Relaxed structures: I4/mmm Ca4As2O(001) on F-43m InAs(110)

4 cells of Ca4As2O(001) on 3 of InAs(110), with [1-10] along [001]; the film is strained by +0.8% and −5.0% in the plane and +1.2% along its normal. The learned potential PET-MAD placed the film on the substrate, for up to three pairs of terminations. DFT then relaxed up to 6 Å on each side of the interface, with the rest of the substrate held and the rest of the film rigid, and the same atoms of each slab alone.

The interface (57 As, 48 Ca, 33 In and 12 O atoms), relaxed in r2SCAN+rVV10:
150
Lattice="0 6.0877 0 -12.914 0 0 0 0 60.48" pbc="T T F"
As -10.756 1.722 7.811
As -6.452 1.722 7.811
As -2.147 1.722 7.811
In -12.911 0.433 8.544
In -8.607 0.433 8.544
In -4.302 0.433 8.544
In -10.752 3.034 10.123
In -6.447 3.034 10.123
In -2.143 3.034 10.123
As -12.905 4.554 10.245
As -8.6 4.554 10.245
As -4.296 4.554 10.245
As -10.758 1.553 12.338
As -6.453 1.553 12.338
As -2.148 1.553 12.338
In -12.911 0.021 12.397
In -8.606 0.021 12.397
In -4.301 0.021 12.397
In -10.762 3.044 14.514
In -6.457 3.044 14.514
In -2.152 3.044 14.514
As -8.609 4.566 14.514
As -4.305 4.566 14.514
As 0 4.566 14.514
In -8.609 0 16.667
In -4.305 0 16.667
In 0 0 16.667
As -10.762 1.522 16.667
As -6.457 1.522 16.667
As -2.152 1.522 16.667
In -10.762 3.044 18.819
In -6.457 3.044 18.819
In -2.152 3.044 18.819
As -8.609 4.566 18.819
As -4.305 4.566 18.819
As 0 4.566 18.819
In -8.609 0 20.971
In -4.305 0 20.971
In 0 0 20.971
As -10.762 1.522 20.971
As -6.457 1.522 20.971
As -2.152 1.522 20.971
In -10.762 3.044 23.124
In -6.457 3.044 23.124
In -2.152 3.044 23.124
As -8.609 4.566 23.124
As -4.305 4.566 23.124
As 0 4.566 23.124
In -8.609 0.075 25.179
As -10.806 1.511 25.257
As -6.412 1.511 25.257
As -2.152 1.526 25.298
In -4.266 6.032 25.346
In -0.037 6.032 25.346
As -8.609 4.524 27.245
In -10.828 3.066 27.38
In -6.389 3.066 27.379
In -2.152 2.903 27.562
As -4.256 4.559 27.587
As -0.047 4.558 27.586
In -8.608 0.442 28.816
In -12.749 0.162 29.684
In -4.468 0.162 29.685
As -10.666 1.754 29.654
As -6.551 1.756 29.654
As -2.151 1.543 29.818
Ca -11.859 2.982 32.149
Ca -5.359 2.982 32.15
Ca -8.611 0.065 32.204
Ca -2.153 6.048 32.291
As -11.964 5.991 32.579
As -5.255 5.992 32.578
As -8.61 3.053 32.786
As -2.153 3.044 32.877
O -8.61 6.072 34.68
Ca -10.211 1.515 34.843
Ca -7.009 1.515 34.842
O -11.833 3.002 34.842
O -5.387 3.002 34.84
Ca -10.221 4.529 34.799
Ca -6.999 4.53 34.798
Ca -3.748 1.502 34.867
Ca -0.557 1.502 34.867
Ca -3.752 4.518 34.883
Ca -0.553 4.518 34.883
O -2.153 6.059 34.954
As -8.609 3.012 36.981
As -2.152 3.012 36.981
As -11.838 6.056 36.981
As -5.381 6.056 36.981
Ca -11.839 3.012 37.517
Ca -5.382 3.012 37.517
Ca -8.611 6.055 37.517
Ca -2.154 6.055 37.517
Ca -8.61 3.012 39.943
Ca -2.153 3.012 39.943
Ca -11.839 6.056 39.943
Ca -5.382 6.056 39.943
As -11.841 3.012 40.481
As -5.384 3.012 40.481
As -8.612 6.055 40.481
As -2.155 6.055 40.481
Ca -10.224 1.49 42.619
Ca -6.997 1.49 42.617
Ca -3.767 1.49 42.619
Ca -0.54 1.49 42.617
O -8.61 3.013 42.617
O -2.153 3.013 42.617
Ca -10.226 4.534 42.617
Ca -6.996 4.534 42.619
Ca -3.769 4.534 42.617
Ca -0.539 4.534 42.619
O -11.839 6.057 42.617
O -5.382 6.057 42.617
As -11.838 3.012 44.755
As -5.381 3.012 44.755
As -8.609 6.056 44.755
As -2.152 6.056 44.755
Ca -8.611 3.012 45.291
Ca -2.154 3.012 45.291
Ca -11.839 6.055 45.291
Ca -5.382 6.055 45.291
Ca -11.839 3.012 47.717
Ca -5.382 3.012 47.717
Ca -8.61 6.056 47.717
Ca -2.153 6.056 47.717
As -8.612 3.012 48.255
As -2.155 3.012 48.255
As -11.841 6.055 48.255
As -5.384 6.055 48.255
Ca -10.226 1.491 50.383
Ca -6.997 1.49 50.383
Ca -3.769 1.491 50.383
Ca -0.54 1.49 50.383
O -11.838 3.011 50.433
O -5.382 3.011 50.433
Ca -10.225 4.534 50.383
Ca -6.998 4.535 50.383
Ca -3.768 4.534 50.383
Ca -0.541 4.535 50.383
O -8.61 6.055 50.433
O -2.153 6.055 50.433
As -8.61 3.01 52.522
As -2.153 3.01 52.522
As -11.839 6.054 52.522
As -5.382 6.054 52.522
Ca -11.84 3.013 52.943
Ca -5.383 3.013 52.943
Ca -8.611 6.057 52.943
Ca -2.154 6.057 52.943

The strained slab of I4/mmm Ca4As2O(001) alone (24 As, 48 Ca and 12 O atoms), relaxed in r2SCAN+rVV10:
84
Lattice="0 6.0877 0 -12.914 0 0 0 0 34.56" pbc="T T F"
Ca -5.386 2.512 6.947
Ca -8.61 5.555 6.948
Ca -2.155 5.554 6.948
Ca -11.844 2.512 6.95
As -8.614 2.507 7.371
As -2.156 2.507 7.371
As -11.843 5.553 7.372
As -5.385 5.552 7.37
O -5.385 2.509 9.45
O -8.612 5.553 9.448
Ca -10.224 0.99 9.511
Ca -6.995 0.983 9.509
Ca -3.767 0.991 9.509
Ca -0.539 0.983 9.511
O -11.842 2.508 9.451
Ca -10.232 4.036 9.508
Ca -7.003 4.027 9.511
Ca -3.775 4.035 9.509
Ca -0.546 4.027 9.513
O -2.156 5.553 9.45
As -8.613 2.509 11.651
As -2.156 2.509 11.651
As -11.842 5.553 11.651
As -5.385 5.553 11.651
Ca -11.843 2.509 12.187
Ca -5.386 2.509 12.187
Ca -8.615 5.553 12.187
Ca -2.158 5.553 12.187
Ca -8.614 2.51 14.613
Ca -2.157 2.51 14.613
Ca -11.843 5.553 14.613
Ca -5.386 5.553 14.613
As -11.845 2.509 15.151
As -5.388 2.509 15.151
As -8.616 5.553 15.151
As -2.159 5.553 15.151
Ca -10.228 0.988 17.288
Ca -7.001 0.988 17.287
Ca -3.771 0.988 17.288
Ca -0.544 0.988 17.287
O -8.614 2.51 17.286
O -2.157 2.51 17.286
Ca -10.229 4.031 17.287
Ca -7 4.031 17.288
Ca -3.772 4.031 17.287
Ca -0.543 4.031 17.288
O -11.843 5.554 17.286
O -5.386 5.554 17.286
As -11.842 2.509 19.424
As -5.385 2.509 19.424
As -8.613 5.553 19.424
As -2.156 5.553 19.424
Ca -8.615 2.509 19.961
Ca -2.158 2.509 19.961
Ca -11.843 5.553 19.961
Ca -5.386 5.553 19.961
Ca -11.843 2.51 22.387
Ca -5.386 2.51 22.387
Ca -8.614 5.553 22.387
Ca -2.157 5.553 22.387
As -8.616 2.509 22.925
As -2.159 2.509 22.925
As -11.845 5.553 22.925
As -5.388 5.553 22.925
Ca -10.23 0.988 25.053
Ca -7 0.988 25.052
Ca -3.773 0.988 25.053
Ca -0.544 0.988 25.052
O -11.842 2.509 25.103
O -5.385 2.509 25.103
Ca -10.229 4.032 25.052
Ca -7.002 4.032 25.053
Ca -3.772 4.032 25.052
Ca -0.544 4.032 25.053
O -8.614 5.553 25.103
O -2.157 5.553 25.103
As -8.614 2.508 27.191
As -2.157 2.508 27.191
As -11.842 5.552 27.191
As -5.386 5.552 27.191
Ca -11.844 2.511 27.612
Ca -5.387 2.511 27.612
Ca -8.615 5.555 27.612
Ca -2.158 5.555 27.612
